Relaxed structures from a DFT study of these cases:
- Fe on Ga's site with added H near the interface of amorphous Al2O3 on amorphous InGaZnO4
- Fe on Ga's site near the interface of amorphous Al2O3 on amorphous InGaZnO4

They can include metastable forms and reference structures, such as a clean host or a free molecule. Learned potentials proposed many of the starting structures, and made any amorphous part.

A periodic cell (Al52FeGa19In20O158Zn20, net moment 1 μB), relaxed in r2SCAN:
270
Lattice="11 0 0 0 11 0 0 0 25.6374" pbc="T T T"
O 7.583 9.48 0.224
O 0.287 9.915 0.244
Ga 8.304 3.752 0.318
In 2.576 3.944 0.498
Zn 6.943 0.249 0.678
Zn 3.557 0.536 0.681
O 5.714 7.185 0.665
Ga 5.697 5.298 1.085
O 8.97 5.329 1.101
In 3.582 7.51 1.084
O 1.394 7.716 1.134
In 9.418 9.085 1.061
O 5.851 3.222 1.18
In 10.953 6.139 1.172
O 3.842 5.383 1.314
O 3.083 2.197 1.643
O 9.085 2.662 1.614
Zn 10.99 2.886 1.645
O 3.352 9.804 1.592
O 0.409 0.964 1.746
Zn 1.475 9.637 1.847
O 0.933 4.466 2.184
O 5.827 0.281 2.344
O 9.65 7.536 2.542
O 8.808 10.588 2.478
Ga 5.811 2.11 2.581
O 6.394 5.546 2.875
Zn 8.448 5.807 2.964
Ga 10.381 0.294 3.104
O 4.298 7.69 3.097
Ga 2.845 2.014 3.44
Zn 8.861 2.868 3.519
O 0.412 9.719 3.505
In 4.283 9.87 3.489
O 1.063 6.71 3.708
O 7.171 2.074 3.83
O 4.598 2.669 3.895
Zn 4.992 4.681 3.985
Ga 1.342 4.866 3.976
Ga 10.743 7.971 3.979
O 2.907 0.344 4.147
In 7.391 10.912 4.144
O 9.349 4.546 4.266
Zn 2.881 7.111 4.291
In 6.03 7.313 4.311
O 1.634 2.997 4.367
O 6.042 9.377 4.449
O 10.11 1.459 4.501
O 3.208 5.177 4.571
O 7.926 6.887 5.019
Zn 1.613 10.175 5.049
O 2.97 8.823 5.148
Ga 5.699 2.407 5.519
O 6.166 4.213 5.544
O 8.775 10.064 5.503
Zn 0.115 2.947 5.666
O 10.656 8.111 5.778
O 6.564 0.872 5.944
O 0.845 4.902 5.899
In 8.277 4.979 5.977
O 5.043 6.815 6.137
In 2.781 4.033 6.387
In 9.774 0.543 6.522
O 4.124 2.315 6.598
In 8.671 8.234 6.61
O 0.834 10.738 6.74
Zn 0.286 6.526 6.751
O 9.701 2.634 7.03
In 3.862 8.271 6.973
Zn 2.723 0.917 7.117
O 1.476 2.517 7.182
O 4.127 10.37 7.337
Zn 5.637 5.375 7.376
O 9.404 6.291 7.401
O 1.739 7.672 7.633
In 6.337 10.814 7.681
O 7.418 4.433 7.807
O 7.017 8.799 7.789
Ga 0.804 9.285 7.911
O 3.976 4.503 8.039
O 8.415 0.411 8.165
In 8.065 2.554 8.523
Ga 4.386 2.711 8.573
O 10.097 9.035 8.607
O 6.052 1.878 8.651
In 0.232 3.049 8.806
Zn 8.533 5.512 9.039
O 3.313 1.156 9.124
O 4.175 8.306 9.104
Ga 3.86 10.206 9.248
O 5.894 6.104 9.258
O 1.934 9.753 9.369
O 10.925 1.098 9.496
Zn 2.221 7.589 9.619
In 6.303 8.132 9.648
O 9.427 3.808 9.652
O 5.691 10.382 9.814
O 1.685 3.875 10.018
In 9.331 10.946 10.03
Zn 1.622 0.527 10.1
Ga 9.964 7.903 10.127
O 8.289 7.077 10.219
Ga 4.635 5.298 10.318
O 4.52 3.422 10.393
O 0.447 6.905 10.373
Zn 6.085 1.263 10.56
O 8.036 1.527 10.592
O 3.132 6.365 10.794
Ga 2.874 2.997 11.218
O 9.748 9.367 11.299
In 1.201 5.314 11.602
O 2.167 1.381 11.693
In 9.171 2.864 11.728
O 3.412 9.342 11.81
Fe 4.265 7.584 11.857
O 5.389 6.001 11.978
Zn 7.51 6.309 11.97
O 5.916 8.502 11.985
O 5.191 1.233 12.239
O 10.955 3.651 12.26
O 8.11 4.565 12.382
Zn 5.013 10.335 12.423
O 2.818 4.208 12.573
O 10.096 1.043 12.73
Ga 0.919 1.246 13.024
Ga 9.804 8.951 13.104
O 8.316 7.757 13.223
Ga 2.303 9.089 13.295
Zn 4.325 4.996 13.392
O 3.345 7.335 13.437
O 0.556 8.268 13.398
O 0.549 5.611 13.627
Ga 5.9 2.086 13.67
O 7.762 2.202 13.733
Ga 6.697 8.435 13.774
O 1.544 10.732 13.877
O 5.859 3.895 13.99
Al 7.748 4.078 14.039
Al 0.064 3.981 14.052
O 6.26 10.194 14.066
O 0.969 2.481 14.337
Al 0.635 6.98 14.634
O 9.506 9.947 14.6
In 9.3 1.087 14.764
O 9.432 3.779 14.831
O 7.487 5.592 15.028
O 3.132 9.224 15.069
O 5.745 7.608 15.221
O 4.138 5.702 15.342
Al 3.681 7.51 15.296
O 5.321 1.469 15.359
O 10.218 7.248 15.624
Al 1.962 10.438 15.616
O 1.998 6.781 15.683
Al 6.188 10.947 15.66
O 3.075 3.405 15.827
Al 5.843 5.679 15.805
Al 1.416 2.517 16.075
O 0.671 4.268 16.059
Al 2.46 5.056 16.064
Al 8.65 6.504 16.055
Al 9.843 8.989 16.073
O 7.83 0.329 16.209
O 2.26 0.993 16.297
Al 4.599 2.768 16.406
O 8.192 8.26 16.354
O 0.494 9.668 16.358
O 10.539 1.872 16.481
Al 9.827 3.575 16.658
O 5.758 4.101 16.765
O 5.539 9.761 16.786
Al 6.517 8.223 16.924
O 8.083 2.812 17.243
O 8.94 5.147 17.187
O 3.971 7.671 17.284
O 6.666 6.39 17.355
Al 7.29 4.327 17.619
O 2.749 10.168 17.698
Al 7.906 1.155 17.77
O 2.519 5.226 17.837
Al 4.207 9.314 17.848
O 4.307 1.939 17.923
Al 2.646 1.056 18.137
O 1.552 2.585 18.051
Al 1.006 9.591 18.069
Al 2.749 6.883 18.331
O 10.331 3.52 18.493
O 10.194 9.101 18.536
O 6.493 0.536 18.643
Al 10.892 1.792 18.623
Al 1.163 4.311 18.633
O 1.385 7.953 18.553
O 6.744 8.503 18.707
O 0.88 0.21 18.823
O 9.328 0.814 18.754
O 0.127 5.755 18.889
Al 7.211 6.79 19.14
Al 9.467 5.052 19.208
O 7.476 4.747 19.329
O 8.95 6.842 19.321
Al 10.705 7.446 19.265
Al 5.128 1.52 19.468
O 4.56 9.35 19.636
Al 9.486 10.301 19.649
Al 6.389 9.973 19.789
O 3.346 0.898 19.885
O 3.468 6.743 19.944
O 1.886 4.247 20.339
O 5.958 6.394 20.347
O 0.453 1.922 20.439
O 5.998 2.808 20.454
O 8.001 10.17 20.509
Al 0.98 0.207 20.713
Al 4.852 7.768 20.744
Al 6.164 4.63 20.787
O 5.576 0.358 20.877
O 9.776 4.716 20.94
O 2.076 9.766 20.85
Al 3.765 10.484 20.945
O 0.115 7.488 20.996
Al 2.956 5.478 21.057
O 10.453 10.371 21.079
Al 1.302 3.004 21.473
O 6.206 8.781 21.464
O 4.385 4.579 21.636
Al 6.604 1.663 21.821
Al 0.06 5.792 21.808
Al 1.671 8.18 21.773
O 3.619 8.239 22.012
Al 7.597 9.617 22.138
O 1.829 6.283 22.154
O 8.273 2.343 22.253
O 7.197 4.859 22.303
Al 8.882 4.198 22.39
O 1.005 0.478 22.531
O 2.698 2.462 22.499
O 0.439 3.977 22.637
O 3.874 10.936 22.759
Al 4.149 3.376 22.918
Al 10.616 10.246 22.87
O 6.99 0.103 23.009
O 9.067 9.081 22.993
O 5.618 2.406 23.128
O 9.793 5.947 23.089
Al 2.475 0.86 23.308
O 0.774 8.863 23.277
O 5.033 6.435 23.613
Al 4.152 7.904 23.64
Al 6.588 5.757 23.715
Al 5.354 10.827 23.745
Al 9.285 7.466 23.768
Al 8.713 1.727 23.876
O 10.007 0.534 24.189
O 9.319 3.546 24.209
O 7.587 7.164 24.2
Al 0.106 3.937 24.334
O 5.366 9.121 24.256
O 4.064 3.478 24.687
O 2.835 8.045 24.77
O 2.154 0.537 24.968
Al 5.719 2.648 25.024
Al 1.052 8.396 25.016
O 6.699 4.604 25.102
O 5.201 0.812 25.229
O 7.509 1.953 25.183
O 0.999 5.152 25.218
O 10.272 7.666 25.234
Al 6.565 8.22 25.209
O 0.59 2.578 25.349
Al 0.449 0.745 25.509

A periodic cell (Al52FeGa19In20O158Zn20, charge -1, net moment 2 μB), relaxed in r2SCAN:
270
Lattice="11 0 0 0 11 0 0 0 25.6374" pbc="T T T"
O 7.581 9.483 0.201
O 0.292 9.915 0.212
Ga 8.297 3.759 0.307
In 2.565 3.947 0.489
O 5.703 7.179 0.636
Zn 6.968 0.258 0.695
Zn 3.562 0.545 0.689
In 9.418 9.091 1.044
Ga 5.687 5.294 1.075
O 8.959 5.338 1.08
In 3.575 7.516 1.078
O 1.389 7.719 1.12
O 5.837 3.225 1.162
In 10.947 6.142 1.179
O 3.833 5.389 1.29
O 3.075 2.207 1.639
O 9.083 2.67 1.594
Zn 10.987 2.887 1.639
O 3.343 9.807 1.579
O 0.399 0.962 1.723
Zn 1.464 9.644 1.836
O 0.935 4.466 2.167
O 5.81 0.291 2.331
O 8.783 10.613 2.429
O 9.639 7.545 2.523
Ga 5.794 2.122 2.571
O 6.386 5.545 2.853
Zn 8.437 5.819 2.953
Ga 10.359 0.299 3.079
O 4.288 7.694 3.083
Ga 2.831 2.03 3.44
Zn 8.857 2.881 3.506
O 0.392 9.727 3.485
In 4.261 9.878 3.487
O 1.043 6.716 3.677
O 7.165 2.088 3.804
O 4.586 2.683 3.886
Zn 4.985 4.697 3.984
Ga 1.326 4.874 3.969
Ga 10.725 7.978 3.97
O 2.884 0.356 4.138
In 7.368 10.924 4.121
O 9.364 4.561 4.24
Zn 2.861 7.119 4.27
In 6.023 7.318 4.299
O 1.611 3.01 4.355
O 6.022 9.384 4.441
O 10.102 1.472 4.467
O 3.197 5.191 4.56
O 7.928 6.89 4.987
Zn 1.585 10.188 5.045
O 2.946 8.834 5.122
Ga 5.689 2.429 5.51
O 6.17 4.228 5.526
O 8.763 10.067 5.458
Zn 0.111 2.976 5.663
O 10.652 8.131 5.767
O 6.538 0.881 5.915
O 0.844 4.934 5.895
In 8.286 4.983 5.96
O 5.047 6.83 6.133
In 2.778 4.085 6.405
In 9.766 0.556 6.47
O 4.116 2.358 6.593
In 8.652 8.243 6.577
O 0.829 10.761 6.748
Zn 0.283 6.555 6.759
In 3.852 8.297 6.941
O 9.691 2.655 7.002
Zn 2.71 0.955 7.099
O 1.472 2.552 7.178
O 4.111 10.414 7.31
Zn 5.65 5.413 7.384
O 9.397 6.314 7.389
O 1.734 7.699 7.64
In 6.327 10.832 7.661
O 7.409 4.455 7.794
O 7.024 8.826 7.795
Ga 0.815 9.314 7.932
O 8.409 0.431 8.117
O 3.992 4.538 8.054
In 8.064 2.566 8.49
O 6.053 1.888 8.629
Ga 4.392 2.736 8.56
O 10.11 9.068 8.648
In 0.231 3.071 8.805
Zn 8.524 5.534 9.021
O 3.298 1.202 9.128
O 4.175 8.337 9.05
Ga 3.851 10.243 9.212
O 5.927 6.12 9.294
O 1.946 9.789 9.395
O 10.897 1.153 9.581
O 9.409 3.817 9.632
Zn 2.283 7.61 9.621
In 6.288 8.162 9.653
O 5.653 10.415 9.828
O 1.719 3.867 10.006
In 9.321 10.902 9.957
Zn 1.605 0.56 10.116
O 8.326 7.074 10.236
Ga 9.996 7.907 10.152
Ga 4.649 5.309 10.322
O 4.562 3.426 10.394
O 0.499 6.938 10.402
Zn 6.084 1.294 10.546
O 8.039 1.495 10.582
O 3.168 6.363 10.788
Ga 2.905 2.977 11.189
O 9.775 9.378 11.323
In 1.285 5.343 11.584
O 2.187 1.379 11.727
In 9.181 2.846 11.67
O 5.969 8.496 11.944
O 3.46 9.309 11.901
O 5.407 5.995 12.036
Zn 7.563 6.29 11.952
Fe 4.321 7.553 12.033
O 10.943 3.715 12.164
O 5.222 1.242 12.252
O 8.116 4.532 12.389
Zn 5.057 10.344 12.387
O 2.848 4.182 12.553
O 10.133 1.127 12.806
Ga 0.961 1.277 13.08
Ga 9.81 8.926 13.108
O 8.329 7.724 13.241
Ga 2.289 9.095 13.33
Zn 4.328 4.931 13.422
O 0.559 8.253 13.435
O 3.243 7.297 13.503
Ga 5.922 2.072 13.694
O 0.653 5.569 13.682
O 7.777 2.203 13.809
Ga 6.712 8.418 13.77
Al 0.017 3.975 13.911
O 1.536 10.742 13.921
O 5.869 3.88 14.012
Al 7.766 4.068 14.053
O 6.279 10.178 14.064
O 1.003 2.587 14.349
O 9.503 9.923 14.602
Al 0.669 6.958 14.665
In 9.305 1.057 14.791
O 9.484 3.854 14.835
O 7.484 5.575 15.041
O 3.123 9.213 15.097
O 5.744 7.597 15.216
Al 3.662 7.495 15.331
O 5.322 1.448 15.375
O 4.136 5.69 15.36
O 10.226 7.222 15.625
Al 1.963 10.427 15.66
Al 6.196 10.927 15.66
Al 5.842 5.664 15.816
O 1.991 6.769 15.774
O 3.076 3.397 15.855
Al 1.403 2.523 16.108
Al 2.484 5.048 16.121
Al 8.661 6.476 16.053
Al 9.842 8.963 16.068
O 7.835 0.289 16.226
O 2.249 0.996 16.308
O 10.537 1.869 16.442
Al 4.598 2.746 16.423
O 0.706 4.26 16.361
O 8.196 8.23 16.358
O 0.482 9.655 16.379
Al 9.852 3.574 16.671
O 5.755 4.081 16.776
O 5.54 9.749 16.785
Al 6.516 8.207 16.924
O 8.081 2.787 17.222
O 8.927 5.128 17.199
O 3.984 7.671 17.296
O 6.648 6.38 17.363
Al 7.291 4.296 17.622
O 2.738 10.157 17.693
Al 7.909 1.137 17.775
O 4.3 1.914 17.935
O 2.601 5.217 17.889
Al 4.209 9.316 17.851
O 1.542 2.537 18.103
Al 0.992 9.572 18.091
Al 2.637 1.04 18.157
Al 2.761 6.886 18.344
O 10.291 3.481 18.524
Al 1.134 4.316 18.509
O 6.493 0.522 18.647
O 1.386 7.94 18.567
O 10.188 9.078 18.554
Al 10.892 1.783 18.692
O 6.752 8.495 18.706
O 9.331 0.797 18.76
O 0.101 5.745 18.839
O 0.869 0.185 18.852
Al 7.204 6.777 19.138
Al 9.46 5.031 19.214
O 7.467 4.721 19.33
O 8.938 6.822 19.339
Al 10.696 7.421 19.265
Al 5.122 1.494 19.478
O 4.563 9.339 19.634
Al 9.487 10.284 19.66
Al 6.391 9.957 19.792
O 3.344 0.866 19.897
O 3.467 6.758 19.962
O 1.84 4.263 20.303
O 5.952 6.378 20.34
O 5.993 2.788 20.45
O 0.437 1.894 20.483
O 8 10.166 20.515
Al 0.978 0.181 20.738
Al 6.153 4.612 20.776
Al 4.856 7.754 20.753
O 2.067 9.74 20.844
O 5.578 0.338 20.882
O 9.778 4.7 20.943
Al 2.94 5.46 21.026
O 0.118 7.454 20.99
Al 3.76 10.446 20.962
O 10.447 10.351 21.093
Al 1.301 3.021 21.448
O 6.216 8.763 21.458
O 4.37 4.557 21.605
Al 6.6 1.649 21.82
Al 0.072 5.769 21.812
Al 1.67 8.159 21.769
O 3.629 8.273 22.009
Al 7.595 9.61 22.143
O 8.265 2.334 22.244
O 1.847 6.278 22.153
O 7.187 4.851 22.29
Al 8.869 4.192 22.385
O 2.689 2.454 22.474
O 1.014 0.433 22.55
O 0.461 3.989 22.635
O 3.875 10.937 22.764
Al 4.139 3.368 22.902
Al 10.612 10.226 22.883
O 6.987 0.096 23.009
O 9.062 9.07 22.996
O 5.61 2.401 23.117
O 9.792 5.936 23.084
Al 2.477 0.863 23.309
O 0.764 8.831 23.268
O 5.026 6.431 23.562
Al 4.151 7.903 23.633
Al 6.578 5.754 23.7
Al 9.283 7.454 23.766
Al 5.353 10.825 23.753
Al 8.71 1.726 23.869
O 10 0.531 24.18
O 9.316 3.544 24.187
O 7.58 7.158 24.184
O 5.366 9.116 24.246
Al 0.1 3.947 24.326
O 4.05 3.474 24.668
O 2.833 8.039 24.758
O 2.162 0.557 24.971
Al 5.712 2.647 25.014
Al 1.049 8.383 25.009
O 6.689 4.599 25.08
O 5.201 0.815 25.227
O 7.505 1.956 25.172
O 0.989 5.163 25.209
O 10.267 7.661 25.227
Al 6.567 8.22 25.2
O 0.582 2.584 25.332
Al 0.451 0.749 25.497

A periodic cell (Al52FeGa19In20O158Zn20, net moment 3 μB), relaxed in r2SCAN:
270
Lattice="11 0 0 0 11 0 0 0 25.6374" pbc="T T T"
O 7.58 9.482 0.219
O 0.284 9.916 0.239
Ga 8.301 3.754 0.317
In 2.574 3.947 0.496
Zn 6.942 0.25 0.679
Zn 3.554 0.539 0.681
O 5.712 7.186 0.659
Ga 5.694 5.299 1.082
O 8.97 5.33 1.099
In 3.582 7.514 1.078
O 1.393 7.719 1.129
In 9.416 9.088 1.055
O 5.848 3.224 1.177
In 10.952 6.142 1.172
O 3.84 5.388 1.309
O 3.081 2.2 1.642
O 9.085 2.664 1.611
Zn 10.989 2.888 1.643
O 3.348 9.807 1.59
O 0.406 0.965 1.742
Zn 1.471 9.64 1.844
O 0.933 4.467 2.178
O 5.821 0.282 2.343
O 9.645 7.539 2.535
O 8.802 10.592 2.472
Ga 5.806 2.112 2.578
O 6.394 5.549 2.87
Zn 8.447 5.809 2.962
Ga 10.375 0.297 3.098
O 4.303 7.694 3.088
Ga 2.842 2.02 3.44
Zn 8.859 2.871 3.516
O 0.407 9.722 3.499
In 4.278 9.876 3.487
O 1.055 6.712 3.694
O 7.17 2.075 3.821
O 4.597 2.674 3.892
Zn 4.994 4.686 3.987
Ga 1.339 4.87 3.971
Ga 10.736 7.973 3.973
In 7.387 10.915 4.14
O 2.901 0.35 4.15
O 9.354 4.547 4.264
Zn 2.875 7.114 4.266
In 6.033 7.316 4.303
O 1.628 3.003 4.362
O 10.109 1.46 4.497
O 6.035 9.381 4.453
O 3.207 5.184 4.563
O 7.93 6.891 5.008
Zn 1.602 10.178 5.048
O 2.96 8.825 5.126
Ga 5.703 2.415 5.514
O 6.176 4.218 5.536
O 8.77 10.067 5.501
Zn 0.111 2.961 5.66
O 10.653 8.117 5.77
O 6.567 0.879 5.938
O 0.848 4.915 5.896
In 8.277 4.985 5.973
O 5.056 6.818 6.134
In 2.783 4.05 6.386
In 9.777 0.547 6.514
O 4.127 2.333 6.589
In 8.671 8.238 6.606
O 0.835 10.741 6.744
Zn 0.291 6.54 6.75
In 3.861 8.282 6.941
O 9.7 2.64 7.023
Zn 2.727 0.935 7.095
O 1.476 2.528 7.171
O 4.127 10.393 7.303
Zn 5.643 5.396 7.395
O 9.406 6.298 7.394
O 1.74 7.684 7.63
In 6.343 10.819 7.672
O 7.418 4.447 7.806
O 7.028 8.806 7.801
Ga 0.818 9.296 7.928
O 3.982 4.516 8.034
O 8.417 0.418 8.155
In 8.068 2.561 8.516
O 6.058 1.887 8.638
Ga 4.392 2.725 8.563
O 10.109 9.05 8.62
In 0.235 3.054 8.799
Zn 8.54 5.52 9.034
O 4.178 8.319 9.046
O 3.313 1.175 9.11
Ga 3.861 10.221 9.206
O 5.908 6.103 9.296
O 1.954 9.766 9.383
O 10.924 1.105 9.496
O 9.431 3.811 9.645
Zn 2.274 7.583 9.615
In 6.283 8.141 9.655
O 5.673 10.399 9.805
O 1.693 3.86 10.015
In 9.333 10.938 10.013
Zn 1.624 0.545 10.09
Ga 9.986 7.904 10.132
O 8.315 7.074 10.221
Ga 4.638 5.304 10.344
O 4.536 3.423 10.391
O 0.476 6.919 10.376
Zn 6.087 1.278 10.548
O 8.042 1.524 10.587
O 3.148 6.348 10.791
Ga 2.886 2.982 11.203
O 9.751 9.371 11.302
In 1.237 5.324 11.597
O 2.18 1.368 11.697
In 9.183 2.861 11.718
O 5.968 8.488 11.925
O 3.461 9.311 11.883
O 5.392 5.993 12.042
Zn 7.564 6.31 11.963
Fe 4.312 7.555 12.028
O 5.209 1.235 12.236
O 10.952 3.679 12.249
O 8.097 4.55 12.377
Zn 5.035 10.342 12.415
O 2.828 4.181 12.567
O 10.108 1.055 12.736
Ga 0.931 1.249 13.029
Ga 9.805 8.954 13.103
O 8.325 7.747 13.229
Ga 2.285 9.094 13.317
Zn 4.316 4.925 13.43
O 0.545 8.271 13.411
O 3.23 7.306 13.489
O 0.602 5.605 13.642
Ga 5.916 2.069 13.676
O 7.774 2.197 13.746
Ga 6.707 8.423 13.769
O 1.54 10.736 13.894
O 5.864 3.874 14.006
Al 0.067 3.987 14.037
Al 7.752 4.073 14.041
O 6.265 10.18 14.057
O 0.976 2.494 14.333
Al 0.651 6.978 14.645
O 9.498 9.945 14.599
In 9.307 1.081 14.768
O 9.441 3.8 14.827
O 7.481 5.588 15.027
O 3.127 9.22 15.085
O 5.738 7.602 15.21
O 4.127 5.697 15.349
Al 3.649 7.5 15.325
O 5.319 1.455 15.36
O 10.216 7.241 15.616
Al 1.962 10.435 15.636
O 1.978 6.779 15.748
Al 6.189 10.934 15.656
O 3.074 3.401 15.829
Al 5.836 5.679 15.807
Al 8.651 6.496 16.047
Al 1.411 2.516 16.076
O 0.67 4.263 16.087
Al 2.45 5.048 16.084
Al 9.839 8.982 16.066
O 7.828 0.318 16.208
O 2.257 0.995 16.302
O 8.189 8.252 16.349
Al 4.598 2.76 16.407
O 0.485 9.664 16.364
O 10.537 1.871 16.471
Al 9.831 3.578 16.655
O 5.754 4.096 16.765
O 5.535 9.753 16.782
Al 6.515 8.217 16.923
O 8.082 2.807 17.233
O 8.934 5.144 17.187
O 3.969 7.665 17.291
O 6.656 6.389 17.355
Al 7.287 4.32 17.616
O 2.741 10.163 17.694
Al 7.903 1.151 17.767
Al 4.203 9.312 17.847
O 4.303 1.934 17.924
O 2.528 5.212 17.857
Al 2.641 1.054 18.141
O 1.545 2.579 18.058
Al 0.996 9.586 18.076
Al 2.74 6.877 18.332
O 10.323 3.514 18.495
O 10.189 9.097 18.545
O 6.49 0.532 18.641
Al 10.888 1.79 18.632
Al 1.157 4.306 18.634
O 1.381 7.951 18.562
O 6.743 8.501 18.705
O 0.876 0.207 18.827
O 9.325 0.811 18.752
O 0.122 5.751 18.885
Al 7.206 6.786 19.138
Al 9.462 5.048 19.208
O 7.472 4.742 19.326
O 8.945 6.837 19.323
Al 10.699 7.441 19.269
Al 5.125 1.515 19.468
O 4.557 9.347 19.633
Al 9.482 10.3 19.652
Al 6.386 9.969 19.788
O 3.342 0.893 19.887
O 3.462 6.742 19.946
O 1.876 4.246 20.343
O 5.954 6.39 20.344
O 0.447 1.919 20.444
O 5.995 2.804 20.453
O 7.996 10.171 20.51
Al 0.976 0.204 20.716
Al 4.848 7.764 20.742
Al 6.16 4.626 20.784
O 2.071 9.763 20.85
O 5.573 0.354 20.877
O 9.773 4.712 20.94
Al 3.761 10.477 20.946
O 0.11 7.482 20.999
Al 2.952 5.475 21.056
O 10.448 10.37 21.082
Al 1.297 3.001 21.476
O 6.204 8.777 21.46
O 4.381 4.574 21.632
Al 6.601 1.66 21.82
Al 0.059 5.787 21.81
Al 1.667 8.176 21.772
O 3.618 8.244 22.009
Al 7.593 9.615 22.138
O 1.828 6.282 22.156
O 8.27 2.342 22.253
O 7.193 4.857 22.3
Al 8.878 4.196 22.39
O 1.003 0.475 22.533
O 2.695 2.46 22.499
O 0.436 3.977 22.639
O 3.871 10.935 22.76
Al 4.146 3.374 22.916
Al 10.611 10.245 22.872
O 6.987 0.102 23.008
O 9.063 9.08 22.993
O 5.615 2.403 23.127
O 9.79 5.943 23.089
Al 2.473 0.859 23.308
O 0.77 8.861 23.276
O 5.03 6.436 23.606
Al 4.15 7.906 23.636
Al 6.585 5.757 23.712
Al 5.351 10.828 23.745
Al 9.283 7.465 23.766
Al 8.709 1.727 23.876
O 10.003 0.534 24.189
O 9.315 3.546 24.209
O 7.585 7.164 24.195
Al 0.102 3.94 24.335
O 5.365 9.122 24.252
O 4.061 3.478 24.685
O 2.834 8.048 24.766
O 2.152 0.538 24.969
Al 5.716 2.648 25.023
Al 1.05 8.396 25.013
O 6.697 4.605 25.099
O 5.198 0.813 25.229
O 7.505 1.953 25.183
O 0.996 5.155 25.216
O 10.27 7.666 25.232
Al 6.564 8.221 25.204
O 0.587 2.58 25.347
Al 0.446 0.747 25.507
